Relaxed structures: Fm-3m Pt(100) on P-62m TaN(11-20)

10 cells of Pt(100) on 3 of TaN(11-20), with [021] along [0001]; the film is strained by +2.2% and −1.0% in the plane and −0.9% along its normal. The learned potential PET-MAD placed the film on the substrate, for up to three pairs of terminations. DFT then relaxed up to 6 Å on each side of the interface, with the rest of the substrate held and the rest of the film rigid, and the same atoms of each slab alone.

The interface (N45Pt60Ta45), relaxed in r2SCAN+rVV10:
150
Lattice="8.7149 0 0 0 8.9941 0 0 0 36" pbc="T T F"
Ta 0.001 0.013 6.553
Ta 2.905 0.013 6.553
Ta 5.811 0.013 6.553
N 0.002 4.512 6.808
N 2.907 4.512 6.808
N 5.812 4.512 6.808
Ta 1.455 2.999 6.907
Ta 4.36 2.999 6.907
Ta 7.265 2.999 6.907
Ta 1.452 6.022 6.899
Ta 4.357 6.022 6.899
Ta 7.262 6.022 6.899
N 0.003 1.608 7.747
N 2.908 1.608 7.747
N 5.813 1.608 7.747
N 0 7.407 7.743
N 2.905 7.407 7.743
N 5.81 7.407 7.743
Ta 0 4.498 9.184
Ta 2.905 4.498 9.184
Ta 5.81 4.498 9.184
Ta 1.455 1.494 9.346
Ta 4.36 1.494 9.346
Ta 7.265 1.494 9.346
Ta 1.454 7.506 9.346
Ta 4.359 7.506 9.346
Ta 7.264 7.506 9.346
N 0.001 0.003 9.909
N 2.906 0.003 9.909
N 5.811 0.003 9.909
N 0.001 2.785 10.293
N 2.905 2.785 10.293
N 5.811 2.785 10.293
N 0.002 6.211 10.29
N 2.906 6.211 10.29
N 5.811 6.211 10.29
Ta 0 0 11.907
Ta 2.905 0 11.907
Ta 5.81 0 11.907
Ta 1.452 2.998 11.907
Ta 4.357 2.998 11.907
Ta 7.262 2.998 11.907
Ta 1.452 5.996 11.907
Ta 4.357 5.996 11.907
Ta 7.262 5.996 11.907
N 0 4.497 12.464
N 2.905 4.497 12.464
N 5.81 4.497 12.464
N 0 1.766 12.927
N 2.905 1.766 12.927
N 5.81 1.766 12.927
N 0 7.228 12.927
N 2.905 7.228 12.927
N 5.81 7.228 12.927
Ta 1.462 1.499 14.51
Ta 4.363 1.497 14.514
Ta 7.269 1.49 14.505
Ta 0 4.496 14.494
Ta 2.906 4.499 14.502
Ta 5.809 4.494 14.502
Ta 1.447 7.503 14.505
Ta 4.352 7.496 14.515
Ta 7.254 7.494 14.51
N 0 -0.001 15.089
N 2.907 0.004 15.085
N 5.808 8.988 15.084
N 0.02 2.732 15.491
N 2.921 2.739 15.51
N 5.826 2.726 15.494
N 2.889 6.266 15.494
N 5.795 6.254 15.51
N 8.696 6.26 15.49
Ta 1.479 2.994 17.102
Ta 4.397 2.978 17.128
Ta 7.285 2.985 17.079
Ta 1.431 6.006 17.079
Ta 4.319 6.014 17.128
Ta 7.237 5.997 17.101
Ta 0.001 8.993 17.142
Ta 2.926 0.035 17.166
Ta 5.79 8.955 17.164
N 0.001 4.496 17.625
N 2.891 4.538 17.665
N 5.826 4.453 17.665
N 0.04 1.8 17.96
N 5.916 1.758 17.965
N 2.942 1.853 18.015
N 5.775 7.138 18.014
N 2.8 7.232 17.967
N 8.677 7.19 17.958
Pt 6.875 0.798 19.631
Pt 1.847 8.196 19.635
Pt 6.111 3.806 19.665
Pt 0.008 4.499 19.684
Pt 2.622 5.186 19.665
Pt 0.788 1.864 19.816
Pt 3.556 2.595 19.81
Pt 5.174 6.397 19.811
Pt 7.939 7.133 19.817
Pt 4.362 8.992 19.762
Pt 0.005 0 21.675
Pt 7.762 2.752 21.712
Pt 4.363 4.494 21.714
Pt 0.962 6.238 21.714
Pt 2.595 0.88 21.76
Pt 5.247 1.806 21.753
Pt 1.711 3.561 21.771
Pt 7.014 5.429 21.772
Pt 3.479 7.182 21.752
Pt 6.131 8.111 21.761
Pt 6.987 0.907 23.672
Pt 0.853 1.79 23.673
Pt 3.484 2.691 23.682
Pt 6.098 3.611 23.686
Pt 0.006 4.494 23.714
Pt 2.628 5.378 23.687
Pt 5.242 6.297 23.682
Pt 7.873 7.2 23.674
Pt 1.739 8.082 23.672
Pt 4.363 8.991 23.698
Pt 2.62 0.896 25.603
Pt 5.235 1.796 25.603
Pt 7.849 2.695 25.603
Pt 1.749 3.595 25.603
Pt 4.363 4.494 25.603
Pt 6.978 5.393 25.603
Pt 0.877 6.293 25.603
Pt 3.492 7.192 25.603
Pt 6.106 8.092 25.603
Pt 0.006 8.991 25.603
Pt 6.978 0.895 27.545
Pt 0.878 1.795 27.545
Pt 3.492 2.694 27.545
Pt 6.107 3.594 27.545
Pt 0.006 4.493 27.545
Pt 2.621 5.392 27.545
Pt 5.235 6.292 27.545
Pt 7.85 7.191 27.545
Pt 1.749 8.091 27.545
Pt 4.364 8.99 27.545
Pt 2.62 0.897 29.439
Pt 5.235 1.796 29.439
Pt 7.849 2.696 29.439
Pt 1.749 3.595 29.439
Pt 4.363 4.494 29.439
Pt 6.978 5.394 29.439
Pt 0.877 6.293 29.439
Pt 3.492 7.193 29.439
Pt 6.106 8.092 29.439
Pt 0.006 8.991 29.439

The strained slab of Fm-3m Pt(100) alone (Pt60), relaxed in r2SCAN+rVV10:
60
Lattice="8.7149 0 0 0 8.9941 0 0 0 23.04" pbc="T T F"
Pt 6.984 0.893 6.754
Pt 0.883 1.792 6.754
Pt 3.498 2.691 6.754
Pt 6.112 3.591 6.753
Pt 0.012 4.491 6.754
Pt 2.627 5.39 6.753
Pt 5.241 6.289 6.754
Pt 7.856 7.188 6.753
Pt 1.755 8.088 6.754
Pt 4.37 8.988 6.754
Pt 2.626 0.892 8.647
Pt 5.241 1.791 8.647
Pt 7.855 2.691 8.647
Pt 1.755 3.59 8.646
Pt 4.369 4.489 8.646
Pt 6.984 5.389 8.647
Pt 0.884 6.288 8.647
Pt 3.498 7.188 8.646
Pt 6.112 8.087 8.646
Pt 0.012 8.986 8.646
Pt 6.983 0.891 10.569
Pt 0.883 1.79 10.569
Pt 3.497 2.689 10.569
Pt 6.112 3.589 10.569
Pt 0.011 4.488 10.569
Pt 2.626 5.388 10.569
Pt 5.24 6.287 10.569
Pt 7.855 7.186 10.569
Pt 1.754 8.086 10.569
Pt 4.369 8.985 10.569
Pt 2.626 0.89 12.489
Pt 5.24 1.79 12.489
Pt 7.855 2.689 12.489
Pt 1.754 3.588 12.489
Pt 4.369 4.488 12.489
Pt 6.983 5.387 12.489
Pt 0.883 6.287 12.489
Pt 3.497 7.186 12.489
Pt 6.112 8.085 12.489
Pt 0.011 8.985 12.489
Pt 6.984 0.889 14.431
Pt 0.883 1.788 14.431
Pt 3.498 2.688 14.431
Pt 6.112 3.587 14.431
Pt 0.012 4.487 14.431
Pt 2.626 5.386 14.431
Pt 5.241 6.285 14.431
Pt 7.855 7.185 14.431
Pt 1.755 8.084 14.431
Pt 4.369 8.984 14.431
Pt 2.626 0.891 16.325
Pt 5.24 1.79 16.325
Pt 7.855 2.689 16.325
Pt 1.754 3.589 16.325
Pt 4.369 4.488 16.325
Pt 6.983 5.388 16.325
Pt 0.883 6.287 16.325
Pt 3.497 7.186 16.325
Pt 6.112 8.086 16.325
Pt 0.011 8.985 16.325
